Relaxed structures from a DFT study of an adlayer of CH3C on Si/Ti-terminated Ti5Si3(0001)

They can include metastable forms and reference structures, such as a clean host or a free molecule. Learned potentials proposed many of the starting structures, and made any amorphous part.

A slab (C24H36Si36Ti54, net moment 1 μB), relaxed in rev-vdW-DF2 with the first 48 atoms held:
150
Lattice="12.894 0 0 -6.447 11.1665 0 0 0 25" pbc="T T F"
Si 6.447 0.807 6
Si 2.525 1.458 6
Si 10.369 1.458 6
Ti 0 1.858 6
Ti 4.838 2.793 6
Ti 8.056 2.793 6
Si 0 4.529 6
Si 3.922 5.18 6
Si 8.972 5.18 6
Ti 6.447 5.58 6
Ti -1.609 6.515 6
Ti 1.609 6.515 6
Si 6.447 8.251 6
Si -2.525 8.902 6
Si 2.525 8.902 6
Ti 0 9.303 6
Ti -4.838 10.237 6
Ti 4.838 10.237 6
Ti 4.298 0 7.276
Ti 8.596 0 7.276
Ti -2.149 3.722 7.276
Ti 2.149 3.722 7.276
Ti -4.298 7.444 7.276
Ti 4.298 7.444 7.276
Ti 1.609 0.929 8.552
Ti 11.285 0.929 8.552
Ti 6.447 1.864 8.552
Si 3.922 2.264 8.552
Si 8.972 2.264 8.552
Si 0 2.915 8.552
Ti 4.838 4.651 8.552
Ti 8.056 4.651 8.552
Ti 0 5.586 8.552
Si -2.525 5.987 8.552
Si 2.525 5.987 8.552
Si 6.447 6.637 8.552
Ti -1.609 8.373 8.552
Ti 1.609 8.373 8.552
Ti 6.447 9.308 8.552
Si -3.922 9.709 8.552
Si 3.922 9.709 8.552
Si 0 10.36 8.552
Ti 4.298 0 9.829
Ti 8.596 0 9.829
Ti -2.149 3.722 9.829
Ti 2.149 3.722 9.829
Ti -4.298 7.444 9.829
Ti 4.298 7.444 9.829
Ti 4.877 2.894 10.927
Ti 8.007 2.894 10.927
Ti -1.571 6.609 10.935
Ti 1.559 6.621 10.934
Ti -4.886 10.337 10.922
Si 6.448 0.851 11.01
Si 0.003 4.572 11.008
Si 6.443 8.302 11.011
Ti 4.855 10.326 10.975
Ti -0.002 1.821 11.111
Ti 6.451 5.561 11.063
Ti -0.003 9.266 11.117
Si 2.62 1.492 11.221
Si 10.27 1.496 11.232
Si 3.829 5.222 11.218
Si 9.068 5.217 11.227
Si -2.618 8.939 11.225
Si 2.611 8.941 11.248
Ti 4.553 7.408 12.649
Ti 1.867 3.639 12.668
Ti -1.847 3.672 12.668
Ti 8.325 7.384 12.655
Ti -1.845 11.094 12.674
Ti 1.846 11.11 12.697
Si 4.034 2.241 13.172
Si 8.862 2.267 13.184
Si 2.418 5.936 13.182
Si -2.417 5.974 13.201
Si -4.031 9.701 13.169
Si 4.001 9.697 13.29
Ti 6.451 2.364 13.429
Ti 0.005 6.097 13.446
Ti 6.438 9.838 13.428
Si 6.435 6.034 13.588
Si 0.01 2.28 13.686
Si -0.002 9.706 13.71
Ti 2.103 0.858 13.9
Ti 10.805 0.882 13.888
Ti 4.37 4.56 13.901
Ti 8.511 4.595 13.891
Ti 2.07 8.238 13.899
Ti -2.118 8.294 13.925
C 6.45 7.843 14.026
C 6.438 0.379 14.077
C 0.011 4.109 14.065
C 2.89 2.939 14.448
C 10.027 2.982 14.416
C 3.579 6.674 14.404
C -2.887 10.392 14.442
C -3.589 6.645 14.457
C 2.858 10.479 14.499
C 6.415 4.41 14.59
C 0.004 0.663 14.678
C -0.013 8.093 14.706
C 6.505 8.406 15.425
H 6.499 9.542 15.444
C 6.383 0.977 15.465
H 6.464 2.112 15.459
C 0.048 4.691 15.456
H 0.073 5.825 15.46
C 2.807 2.36 15.838
C 10.126 2.477 15.828
C 9.166 6.05 15.836
C -2.837 9.833 15.842
H 2.542 1.255 15.889
H 10.569 1.442 15.926
H 8.713 4.996 15.881
C 3.234 6.89 15.855
H -2.619 8.719 15.909
H 5.433 0.785 15.989
H 0.959 4.429 16.02
C 5.823 4.525 15.993
H 4.683 4.557 16.005
H 2.577 7.787 16.023
H 7.434 8.16 15.963
C 2.752 10.302 16.009
H 7.223 0.685 16.113
H -0.839 4.46 16.069
H 5.639 8.149 16.055
C 0.002 0.616 16.232
H 9.148 2.392 16.335
H 2.68 6.052 16.316
C -0.124 8.041 16.256
H 1.838 9.764 16.319
H 3.768 2.382 16.381
H -2.767 5.925 16.363
H 3.612 9.759 16.442
H -3.804 9.894 16.372
H 9.141 0.101 16.541
H 2.04 2.839 16.468
H 10.795 3.083 16.462
H 6.109 5.443 16.536
H 8.479 6.614 16.489
H 4.114 7.104 16.484
H -2.063 10.298 16.474
H 0.892 0.103 16.645
H 12.034 0.053 16.637
H 6.049 3.66 16.641
H -1.033 7.513 16.602
H -0.024 1.614 16.699
H 0.712 7.498 16.73
H -0.15 9.04 16.724

A slab (C26H39Si36Ti54, net moment 1 μB), relaxed in rev-vdW-DF2 with the first 48 atoms held:
155
Lattice="12.894 0 0 -6.447 11.1665 0 0 0 25" pbc="T T F"
Si 6.447 0.807 6
Si 2.525 1.458 6
Si 10.369 1.458 6
Ti 0 1.858 6
Ti 4.838 2.793 6
Ti 8.056 2.793 6
Si 0 4.529 6
Si 3.922 5.18 6
Si 8.972 5.18 6
Ti 6.447 5.58 6
Ti -1.609 6.515 6
Ti 1.609 6.515 6
Si 6.447 8.251 6
Si -2.525 8.902 6
Si 2.525 8.902 6
Ti 0 9.303 6
Ti -4.838 10.237 6
Ti 4.838 10.237 6
Ti 4.298 0 7.276
Ti 8.596 0 7.276
Ti -2.149 3.722 7.276
Ti 2.149 3.722 7.276
Ti -4.298 7.444 7.276
Ti 4.298 7.444 7.276
Ti 1.609 0.929 8.552
Ti 11.285 0.929 8.552
Ti 6.447 1.864 8.552
Si 3.922 2.264 8.552
Si 8.972 2.264 8.552
Si 0 2.915 8.552
Ti 4.838 4.651 8.552
Ti 8.056 4.651 8.552
Ti 0 5.586 8.552
Si -2.525 5.987 8.552
Si 2.525 5.987 8.552
Si 6.447 6.637 8.552
Ti -1.609 8.373 8.552
Ti 1.609 8.373 8.552
Ti 6.447 9.308 8.552
Si -3.922 9.709 8.552
Si 3.922 9.709 8.552
Si 0 10.36 8.552
Ti 4.298 0 9.829
Ti 8.596 0 9.829
Ti -2.149 3.722 9.829
Ti 2.149 3.722 9.829
Ti -4.298 7.444 9.829
Ti 4.298 7.444 9.829
Si 10.352 1.457 11.029
Ti 0.002 1.755 11.001
Si 3.928 5.139 11
Ti -1.563 6.465 11.047
Ti 1.548 6.546 10.981
Ti 0.075 9.285 10.986
Ti 4.903 10.282 10.963
Si 6.445 0.778 11.086
Ti 4.871 2.772 11.081
Ti 8.029 2.83 11.131
Ti 6.444 5.632 11.125
Si -2.436 8.876 11.081
Si 2.6 8.9 11.126
Si 2.533 1.51 11.174
Si 0.017 4.438 11.231
Si 6.461 8.274 11.155
Ti -4.698 10.212 11.227
Si 8.983 5.242 11.251
Ti 8.628 0.018 12.394
Ti 10.706 3.675 12.447
Ti -2.161 11.134 12.402
Ti -4.234 7.628 12.466
Ti 4.059 7.037 12.654
Ti 2.298 4.01 12.75
Si 4.216 9.385 13.306
Si -0.018 10.485 13.343
Si -2.515 6.192 13.441
Ti 11.025 0.627 13.516
Si 3.975 2.193 13.548
Si 9.026 2.166 13.541
Si -0.294 2.528 13.461
Si 1.799 6.355 13.522
Si 6.497 6.827 13.547
Ti -1.081 8.196 13.482
Ti 6.514 2.046 13.561
Ti 1.734 8.786 13.664
Ti 1.621 1.115 13.759
Ti 5.07 4.534 13.784
Ti 6.713 9.712 13.768
Ti -0.322 5.085 13.941
Ti 8.29 4.517 13.964
Si -3.5 9.638 13.952
C 3.334 5.543 14.136
C 5.336 8.182 14.232
C 3.002 10.383 14.247
C -3.11 7.748 14.338
C -1.64 10.158 14.303
C 1.116 3.3 14.354
C -2.408 4.655 14.409
C -0.228 0.768 14.596
C 0.487 7.138 14.594
C 6.63 5.463 14.772
C 5.154 2.739 14.935
C 7.973 2.679 14.967
C -4.722 10.304 15.104
H 10.703 0.868 15.564
C 3.569 5.553 15.635
C 2.374 10.225 15.601
H 2.055 1.752 15.65
C 1.575 2.796 15.691
H 1.623 9.367 15.66
C -1.5 10.628 15.747
C 11.815 0.814 15.827
C -1.863 4.34 15.772
H -0.724 4.368 15.848
C -3.326 7.613 15.843
C 5.319 8.293 15.754
H 4.506 5.023 15.923
H -0.523 11.115 15.908
H 1.764 11.096 15.87
H 4.179 0.202 16.002
H 8.384 5.002 16.001
H 3.688 6.571 16.025
H 10.809 3.302 16.053
H 2.4 3.385 16.101
C 7.306 5.362 16.091
C 0.435 7.118 16.136
H -4.363 7.844 16.123
H 4.323 8.54 16.15
H 5.998 9.099 16.109
H 2.759 5.073 16.203
H -3.105 6.597 16.188
H 5.661 7.372 16.244
C 8.259 2.336 16.415
C 4.973 2.611 16.428
H -2.683 8.289 16.428
H 3.075 10.016 16.428
H -0.925 1.703 16.459
H 9.225 1.816 16.538
H 0.795 2.699 16.466
H -0.301 7.849 16.515
H -1.559 9.806 16.482
H 5.451 11.085 16.464
H -2.198 5.005 16.587
H 0.145 6.143 16.57
H 7.413 6.312 16.635
H 1.403 7.368 16.606
C -4.748 10.434 16.612
H 3.949 2.326 16.718
H 6.838 4.62 16.755
H 1.149 0.166 16.939
H 7.501 1.664 16.854
H 5.627 1.843 16.869
H 5.196 3.544 16.976
H 8.304 3.212 17.085
H -5.245 9.579 17.113
H -3.748 10.507 17.069

A slab (C26H39Si36Ti54, net moment 1 μB), relaxed in rev-vdW-DF2 with the first 48 atoms held:
155
Lattice="12.894 0 0 -6.447 11.1665 0 0 0 25" pbc="T T F"
Si 6.447 0.807 6
Si 2.525 1.458 6
Si 10.369 1.458 6
Ti 0 1.858 6
Ti 4.838 2.793 6
Ti 8.056 2.793 6
Si 0 4.529 6
Si 3.922 5.18 6
Si 8.972 5.18 6
Ti 6.447 5.58 6
Ti -1.609 6.515 6
Ti 1.609 6.515 6
Si 6.447 8.251 6
Si -2.525 8.902 6
Si 2.525 8.902 6
Ti 0 9.303 6
Ti -4.838 10.237 6
Ti 4.838 10.237 6
Ti 4.298 0 7.276
Ti 8.596 0 7.276
Ti -2.149 3.722 7.276
Ti 2.149 3.722 7.276
Ti -4.298 7.444 7.276
Ti 4.298 7.444 7.276
Ti 1.609 0.929 8.552
Ti 11.285 0.929 8.552
Ti 6.447 1.864 8.552
Si 3.922 2.264 8.552
Si 8.972 2.264 8.552
Si 0 2.915 8.552
Ti 4.838 4.651 8.552
Ti 8.056 4.651 8.552
Ti 0 5.586 8.552
Si -2.525 5.987 8.552
Si 2.525 5.987 8.552
Si 6.447 6.637 8.552
Ti -1.609 8.373 8.552
Ti 1.609 8.373 8.552
Ti 6.447 9.308 8.552
Si -3.922 9.709 8.552
Si 3.922 9.709 8.552
Si 0 10.36 8.552
Ti 4.298 0 9.829
Ti 8.596 0 9.829
Ti -2.149 3.722 9.829
Ti 2.149 3.722 9.829
Ti -4.298 7.444 9.829
Ti 4.298 7.444 9.829
Si 10.352 1.457 11.028
Ti 0.002 1.754 11.001
Si 3.928 5.14 11
Ti -1.563 6.465 11.046
Ti 1.548 6.546 10.982
Ti 0.076 9.286 10.987
Ti 4.903 10.281 10.964
Si 6.445 0.778 11.086
Ti 4.87 2.772 11.08
Ti 8.029 2.831 11.131
Ti 6.444 5.631 11.124
Si -2.436 8.876 11.081
Si 2.6 8.9 11.126
Si 2.532 1.51 11.174
Si 0.016 4.438 11.231
Si 8.983 5.242 11.249
Si 6.462 8.274 11.155
Ti -4.698 10.212 11.227
Ti 8.628 0.018 12.394
Ti 10.706 3.675 12.446
Ti -2.161 11.135 12.402
Ti -4.233 7.627 12.466
Ti 2.299 4.01 12.749
Ti 4.059 7.037 12.654
Si 4.216 9.384 13.309
Si -0.018 10.486 13.344
Si -2.513 6.191 13.439
Ti 11.024 0.627 13.516
Si 9.025 2.166 13.543
Si -0.295 2.528 13.46
Si 1.8 6.355 13.523
Si 6.496 6.828 13.546
Ti -1.08 8.196 13.481
Ti 6.514 2.048 13.558
Si 3.977 2.194 13.55
Ti 1.734 8.785 13.663
Ti 1.621 1.118 13.759
Ti 5.071 4.536 13.783
Ti 6.714 9.713 13.768
Ti -0.321 5.086 13.939
Ti 8.29 4.518 13.964
Si -3.499 9.637 13.951
C 3.334 5.542 14.136
C 5.338 8.183 14.235
C 3.001 10.383 14.246
C -3.107 7.747 14.337
C -1.64 10.159 14.302
C 1.116 3.299 14.353
C -2.405 4.655 14.407
C -0.23 0.77 14.596
C 0.488 7.137 14.594
C 6.629 5.464 14.771
C 5.159 2.738 14.935
C 7.974 2.685 14.967
C -4.722 10.303 15.103
H 10.701 0.869 15.563
C 3.567 5.55 15.637
C 2.375 10.225 15.601
H 2.052 1.752 15.652
C 1.573 2.797 15.691
H 1.626 9.365 15.662
C -1.5 10.633 15.745
C 11.813 0.811 15.827
C -1.861 4.338 15.77
H -0.722 4.369 15.846
C -3.308 7.613 15.845
C 5.317 8.288 15.757
H 4.502 5.019 15.926
H -0.522 11.116 15.906
H 1.764 11.096 15.87
H 4.182 0.214 15.995
H 10.814 3.298 16.048
H 8.389 5.01 15.997
H 3.686 6.568 16.028
H 2.396 3.387 16.101
C 7.312 5.375 16.088
C 0.439 7.12 16.137
H -4.337 7.862 16.139
H 5.998 9.089 16.119
H 2.754 5.072 16.202
H -3.101 6.592 16.185
H 5.653 7.363 16.243
H 4.321 8.536 16.15
C 8.252 2.34 16.415
C 4.981 2.619 16.429
H -2.645 8.275 16.423
H 3.077 10.018 16.427
H -0.926 1.698 16.462
H 9.223 1.829 16.543
H 0.792 2.702 16.465
H -0.281 7.865 16.517
H -1.566 9.815 16.484
H 5.448 11.08 16.46
H -2.198 5 16.586
H 0.132 6.15 16.572
H 7.424 6.33 16.621
H 1.414 7.351 16.603
C -4.749 10.434 16.611
H 3.951 2.366 16.725
H 7.498 1.659 16.846
H 6.847 4.641 16.763
H 1.15 0.167 16.936
H 5.614 1.834 16.869
H 5.235 3.548 16.971
H 8.283 3.214 17.089
H -5.246 9.581 17.113
H -3.748 10.507 17.064

A slab (C26H39Si36Ti54, net moment 1 μB), relaxed in rev-vdW-DF2 with the first 48 atoms held:
155
Lattice="12.894 0 0 -6.447 11.1665 0 0 0 25" pbc="T T F"
Si 6.447 0.807 6
Si 2.525 1.458 6
Si 10.369 1.458 6
Ti 0 1.858 6
Ti 4.838 2.793 6
Ti 8.056 2.793 6
Si 0 4.529 6
Si 3.922 5.18 6
Si 8.972 5.18 6
Ti 6.447 5.58 6
Ti -1.609 6.515 6
Ti 1.609 6.515 6
Si 6.447 8.251 6
Si -2.525 8.902 6
Si 2.525 8.902 6
Ti 0 9.303 6
Ti -4.838 10.237 6
Ti 4.838 10.237 6
Ti 4.298 0 7.276
Ti 8.596 0 7.276
Ti -2.149 3.722 7.276
Ti 2.149 3.722 7.276
Ti -4.298 7.444 7.276
Ti 4.298 7.444 7.276
Ti 1.609 0.929 8.552
Ti 11.285 0.929 8.552
Ti 6.447 1.864 8.552
Si 3.922 2.264 8.552
Si 8.972 2.264 8.552
Si 0 2.915 8.552
Ti 4.838 4.651 8.552
Ti 8.056 4.651 8.552
Ti 0 5.586 8.552
Si -2.525 5.987 8.552
Si 2.525 5.987 8.552
Si 6.447 6.637 8.552
Ti -1.609 8.373 8.552
Ti 1.609 8.373 8.552
Ti 6.447 9.308 8.552
Si -3.922 9.709 8.552
Si 3.922 9.709 8.552
Si 0 10.36 8.552
Ti 4.298 0 9.829
Ti 8.596 0 9.829
Ti -2.149 3.722 9.829
Ti 2.149 3.722 9.829
Ti -4.298 7.444 9.829
Ti 4.298 7.444 9.829
Si 10.352 1.457 11.028
Ti 0.003 1.754 11
Si 3.928 5.139 11
Ti -1.563 6.465 11.047
Ti 1.548 6.546 10.98
Ti 0.075 9.285 10.986
Ti 4.903 10.281 10.963
Si 6.445 0.778 11.086
Ti 4.871 2.772 11.08
Ti 8.029 2.83 11.131
Ti 6.444 5.631 11.124
Si -2.436 8.876 11.081
Si 2.6 8.9 11.125
Si 2.532 1.509 11.174
Si 0.017 4.438 11.231
Si 8.983 5.241 11.249
Si 6.462 8.274 11.155
Ti -4.698 10.212 11.228
Ti 8.629 0.017 12.394
Ti 10.707 3.674 12.447
Ti -2.161 11.134 12.402
Ti -4.232 7.627 12.466
Ti 2.298 4.008 12.75
Ti 4.059 7.036 12.654
Si 4.217 9.384 13.307
Si -0.018 10.485 13.344
Si -2.513 6.19 13.44
Ti 11.025 0.626 13.515
Si 3.978 2.194 13.549
Si 9.026 2.165 13.542
Si -0.292 2.527 13.46
Si 1.8 6.354 13.52
Si 6.497 6.827 13.547
Ti -1.082 8.196 13.481
Ti 6.515 2.047 13.559
Ti 1.734 8.784 13.662
Ti 1.622 1.113 13.761
Ti 5.071 4.535 13.783
Ti 6.715 9.713 13.769
Ti -0.32 5.084 13.942
Ti 8.292 4.516 13.965
Si -3.498 9.635 13.953
C 3.334 5.542 14.135
C 5.337 8.182 14.234
C 3.001 10.382 14.245
C -3.108 7.746 14.339
C -1.639 10.157 14.304
C 1.118 3.298 14.356
C -2.404 4.653 14.409
C -0.228 0.767 14.594
C 0.487 7.136 14.591
C 6.63 5.463 14.771
C 5.158 2.741 14.935
C 7.974 2.681 14.968
C -4.719 10.303 15.104
H 10.704 0.867 15.564
H 2.056 1.747 15.647
C 3.564 5.551 15.636
C 2.376 10.223 15.601
C 1.578 2.792 15.692
H 1.629 9.362 15.662
C -1.503 10.634 15.746
C 11.816 0.809 15.826
C -1.859 4.335 15.771
H -0.72 4.366 15.848
C -3.316 7.611 15.845
C 5.316 8.286 15.756
H 4.502 5.025 15.926
H -0.526 11.121 15.908
H 1.763 11.093 15.869
H 4.176 0.212 15.994
H 10.816 3.295 16.049
H 8.386 5.004 16.001
H 3.676 6.569 16.027
H 2.404 3.379 16.101
C 7.308 5.366 16.09
C 0.431 7.121 16.133
H -4.349 7.851 16.133
H 5.999 9.085 16.118
H 2.753 5.068 16.2
H -3.101 6.593 16.188
H 5.65 7.361 16.243
H 4.32 8.537 16.15
C 8.257 2.336 16.415
C 4.978 2.617 16.429
H -2.662 8.28 16.426
H 3.078 10.018 16.426
H -0.921 1.696 16.462
H 9.231 1.832 16.541
H 0.799 2.696 16.468
H -0.276 7.881 16.51
H -1.567 9.817 16.486
H 5.452 11.078 16.459
H -2.197 4.996 16.588
H 0.102 6.159 16.569
H 7.417 6.319 16.629
H 1.408 7.333 16.603
C -4.747 10.431 16.613
H 3.955 2.325 16.719
H 7.508 1.648 16.846
H 6.84 4.628 16.758
H 1.15 0.163 16.94
H 5.637 1.855 16.872
H 5.193 3.553 16.974
H 8.281 3.208 17.09
H -5.244 9.576 17.112
H -3.747 10.503 17.07

A slab (C26H39Si36Ti54, net moment 1 μB), relaxed in rev-vdW-DF2 with the first 48 atoms held:
155
Lattice="12.894 0 0 -6.447 11.1665 0 0 0 25" pbc="T T F"
Si 6.447 0.807 6
Si 2.525 1.458 6
Si 10.369 1.458 6
Ti 0 1.858 6
Ti 4.838 2.793 6
Ti 8.056 2.793 6
Si 0 4.529 6
Si 3.922 5.18 6
Si 8.972 5.18 6
Ti 6.447 5.58 6
Ti -1.609 6.515 6
Ti 1.609 6.515 6
Si 6.447 8.251 6
Si -2.525 8.902 6
Si 2.525 8.902 6
Ti 0 9.303 6
Ti -4.838 10.237 6
Ti 4.838 10.237 6
Ti 4.298 0 7.276
Ti 8.596 0 7.276
Ti -2.149 3.722 7.276
Ti 2.149 3.722 7.276
Ti -4.298 7.444 7.276
Ti 4.298 7.444 7.276
Ti 1.609 0.929 8.552
Ti 11.285 0.929 8.552
Ti 6.447 1.864 8.552
Si 3.922 2.264 8.552
Si 8.972 2.264 8.552
Si 0 2.915 8.552
Ti 4.838 4.651 8.552
Ti 8.056 4.651 8.552
Ti 0 5.586 8.552
Si -2.525 5.987 8.552
Si 2.525 5.987 8.552
Si 6.447 6.637 8.552
Ti -1.609 8.373 8.552
Ti 1.609 8.373 8.552
Ti 6.447 9.308 8.552
Si -3.922 9.709 8.552
Si 3.922 9.709 8.552
Si 0 10.36 8.552
Ti 4.298 0 9.829
Ti 8.596 0 9.829
Ti -2.149 3.722 9.829
Ti 2.149 3.722 9.829
Ti -4.298 7.444 9.829
Ti 4.298 7.444 9.829
Si 10.353 1.457 11.028
Ti 0.003 1.754 11
Si 3.928 5.14 11
Ti -1.562 6.466 11.045
Ti 1.548 6.546 10.985
Ti 0.076 9.286 10.986
Ti 4.904 10.281 10.962
Si 6.445 0.779 11.083
Ti 4.87 2.772 11.081
Ti 8.031 2.831 11.132
Ti 6.444 5.631 11.122
Si -2.435 8.877 11.081
Si 2.601 8.901 11.126
Si 2.532 1.51 11.174
Si 0.017 4.437 11.232
Si 8.984 5.243 11.249
Si 6.463 8.274 11.155
Ti -4.697 10.212 11.229
Ti 8.628 0.021 12.395
Ti 10.706 3.673 12.446
Ti -2.16 11.137 12.401
Ti -4.23 7.629 12.47
Ti 4.058 7.037 12.654
Ti 2.302 4.011 12.752
Si 4.217 9.386 13.305
Si -0.018 10.485 13.344
Si -2.511 6.191 13.437
Ti 11.024 0.629 13.515
Si 9.024 2.167 13.549
Si -0.293 2.527 13.459
Si 1.802 6.355 13.528
Si 6.496 6.832 13.539
Ti -1.078 8.196 13.479
Ti 6.515 2.046 13.55
Si 3.98 2.195 13.556
Ti 1.736 8.786 13.663
Ti 1.623 1.117 13.762
Ti 5.077 4.539 13.784
Ti 6.715 9.717 13.77
Ti -0.32 5.086 13.938
Ti 8.291 4.521 13.962
Si -3.498 9.637 13.954
C 3.338 5.543 14.139
C 5.337 8.185 14.23
C 3.003 10.384 14.245
C -3.104 7.747 14.338
C -1.64 10.16 14.302
C 1.116 3.299 14.353
C -2.402 4.655 14.406
C -0.23 0.769 14.595
C 0.488 7.139 14.596
C 6.633 5.472 14.77
C 5.172 2.736 14.934
C 7.97 2.695 14.967
C -4.719 10.307 15.105
H 10.701 0.87 15.565
C 3.577 5.542 15.638
C 2.379 10.226 15.601
H 2.06 1.759 15.655
C 1.569 2.798 15.693
H 1.634 9.364 15.665
C -1.507 10.647 15.741
C 11.814 0.812 15.827
C -1.859 4.335 15.769
H -0.72 4.371 15.848
C 5.319 8.293 15.752
H 4.504 4.993 15.923
C -3.261 7.618 15.851
H -0.524 11.121 15.904
H 1.768 11.097 15.87
H 4.18 0.238 15.976
H 10.819 3.294 16.042
H 8.402 5.027 15.986
H 3.715 6.556 16.033
H 2.383 3.396 16.109
C 7.333 5.414 16.079
C 0.443 7.136 16.139
H 4.322 8.538 16.147
H 5.997 9.098 16.11
H 2.759 5.074 16.204
H -3.088 6.589 16.183
H 5.661 7.372 16.241
H -4.266 7.913 16.183
C 8.226 2.348 16.418
C 5.009 2.642 16.431
H -2.548 8.246 16.406
H 3.083 10.022 16.426
H -0.924 1.699 16.462
H 0.784 2.695 16.462
H -0.21 7.942 16.517
H -1.588 9.839 16.489
H 5.449 11.082 16.461
H 9.204 1.855 16.562
H -2.201 4.992 16.587
H 0.054 6.2 16.583
H 7.465 6.384 16.578
H 1.436 7.289 16.6
C -4.746 10.44 16.613
H 7.476 1.651 16.83
H 3.961 2.537 16.754
H 6.868 4.71 16.786
H 1.159 0.178 16.937
H 5.539 1.78 16.864
H 5.404 3.528 16.956
H 8.226 3.219 17.096
H -5.253 9.592 17.114
H -3.746 10.503 17.07

A slab (C28H42Si36Ti54, net moment 1 μB), relaxed in rev-vdW-DF2 with the first 48 atoms held:
160
Lattice="12.894 0 0 -6.447 11.1665 0 0 0 25" pbc="T T F"
Si 6.447 0.807 6
Si 2.525 1.458 6
Si 10.369 1.458 6
Ti 0 1.858 6
Ti 4.838 2.793 6
Ti 8.056 2.793 6
Si 0 4.529 6
Si 3.922 5.18 6
Si 8.972 5.18 6
Ti 6.447 5.58 6
Ti -1.609 6.515 6
Ti 1.609 6.515 6
Si 6.447 8.251 6
Si -2.525 8.902 6
Si 2.525 8.902 6
Ti 0 9.303 6
Ti -4.838 10.237 6
Ti 4.838 10.237 6
Ti 4.298 0 7.276
Ti 8.596 0 7.276
Ti -2.149 3.722 7.276
Ti 2.149 3.722 7.276
Ti -4.298 7.444 7.276
Ti 4.298 7.444 7.276
Ti 1.609 0.929 8.552
Ti 11.285 0.929 8.552
Ti 6.447 1.864 8.552
Si 3.922 2.264 8.552
Si 8.972 2.264 8.552
Si 0 2.915 8.552
Ti 4.838 4.651 8.552
Ti 8.056 4.651 8.552
Ti 0 5.586 8.552
Si -2.525 5.987 8.552
Si 2.525 5.987 8.552
Si 6.447 6.637 8.552
Ti -1.609 8.373 8.552
Ti 1.609 8.373 8.552
Ti 6.447 9.308 8.552
Si -3.922 9.709 8.552
Si 3.922 9.709 8.552
Si 0 10.36 8.552
Ti 4.298 0 9.829
Ti 8.596 0 9.829
Ti -2.149 3.722 9.829
Ti 2.149 3.722 9.829
Ti -4.298 7.444 9.829
Ti 4.298 7.444 9.829
Si 10.365 1.461 11.031
Si 3.919 5.146 11.022
Ti -1.558 6.478 11.023
Ti 1.561 6.55 11.04
Ti 0.078 9.306 10.988
Ti 4.916 10.294 10.96
Si 6.439 0.789 11.081
Si 2.521 1.493 11.131
Ti 0.006 1.825 11.071
Ti 4.837 2.776 11.107
Ti 8.038 2.83 11.112
Si 6.439 8.262 11.138
Si -2.442 8.886 11.097
Si 2.61 8.907 11.118
Si 0.027 4.474 11.152
Si 8.995 5.231 11.233
Ti 6.452 5.613 11.195
Ti -4.711 10.202 11.195
Ti 4.269 0.011 12.418
Ti 8.634 0.024 12.373
Ti 10.756 3.673 12.433
Ti -4.301 7.594 12.424
Ti 4.11 7.055 12.675
Ti 2.267 4.052 12.807
Si 4.218 9.42 13.293
Si -2.551 6.216 13.362
Ti -1.108 8.239 13.448
Si -0.025 10.529 13.352
Ti 11.097 0.675 13.51
Ti 6.547 2.074 13.506
Si 9.069 2.171 13.495
Si 3.981 2.252 13.587
Si -0.138 2.598 13.571
Si 1.878 6.422 13.613
Ti 1.752 8.841 13.631
Ti 1.656 0.859 13.719
Ti -0.311 5.29 13.706
Si 6.526 6.825 13.721
Ti 6.696 9.563 13.665
Ti 5.171 4.559 13.788
Si -3.511 9.577 13.885
Ti 8.324 4.512 13.986
C 3.384 5.507 14.138
C 3.037 10.452 14.227
C -2.39 4.687 14.318
C -3.117 7.739 14.29
C 5.27 8.176 14.303
C -1.661 10.188 14.286
C -0.181 0.884 14.622
C 1.785 2.757 14.64
C 0.478 7.268 14.564
C 0.882 3.841 14.678
C 7.967 2.588 14.92
C 5.201 2.703 14.924
C 6.811 5.514 15.003
C -4.785 10.174 15.021
H 10.73 0.927 15.547
C 3.678 5.292 15.597
C 2.44 10.259 15.589
H 2.436 0.976 15.707
H 1.845 9.299 15.682
C 11.836 0.883 15.833
C 10.245 4.356 15.757
H 4.735 4.962 15.758
C -3.432 7.531 15.763
C 4.939 8.231 15.794
C -1.588 10.57 15.761
H 1.72 11.045 15.836
C 2.145 2.039 15.905
H -0.332 5.219 15.89
H 4.129 0.18 16.025
H 10.583 3.339 16.003
H 9.156 4.362 16.012
C 0.467 4.465 15.992
H -3.403 6.476 16.039
H -4.44 7.884 15.994
H 3.859 8.131 15.982
H -0.593 10.979 16.005
H 3.068 4.507 16.055
C 0.289 7.505 16.084
H 3.607 6.206 16.204
H 0.085 8.566 16.301
H 5.246 9.187 16.252
C 8.208 2.194 16.365
H 3.015 2.463 16.407
C 5.248 2.724 16.429
H 5.441 7.44 16.357
H -2.733 8.055 16.437
H -1.755 9.718 16.44
H 3.168 10.168 16.412
H 9.202 1.742 16.523
H -0.936 1.769 16.481
H 1.29 4.973 16.51
H -2.211 5.058 16.488
C 6.89 5.658 16.524
H -0.566 6.959 16.521
C -4.936 10.14 16.532
H 5.478 11.149 16.46
H 1.302 2.013 16.608
H 7.47 1.458 16.722
H 0.043 3.702 16.663
H 1.177 7.232 16.681
H 6.155 3.235 16.764
H 7.274 6.637 16.846
H 5.268 1.717 16.879
H 4.426 3.263 16.931
H 7.296 9.33 16.888
H -5.358 11.072 16.938
H 7.558 4.914 16.991
H 5.923 5.53 17.047
H -3.974 9.991 17.049
H 8.15 3.034 17.081
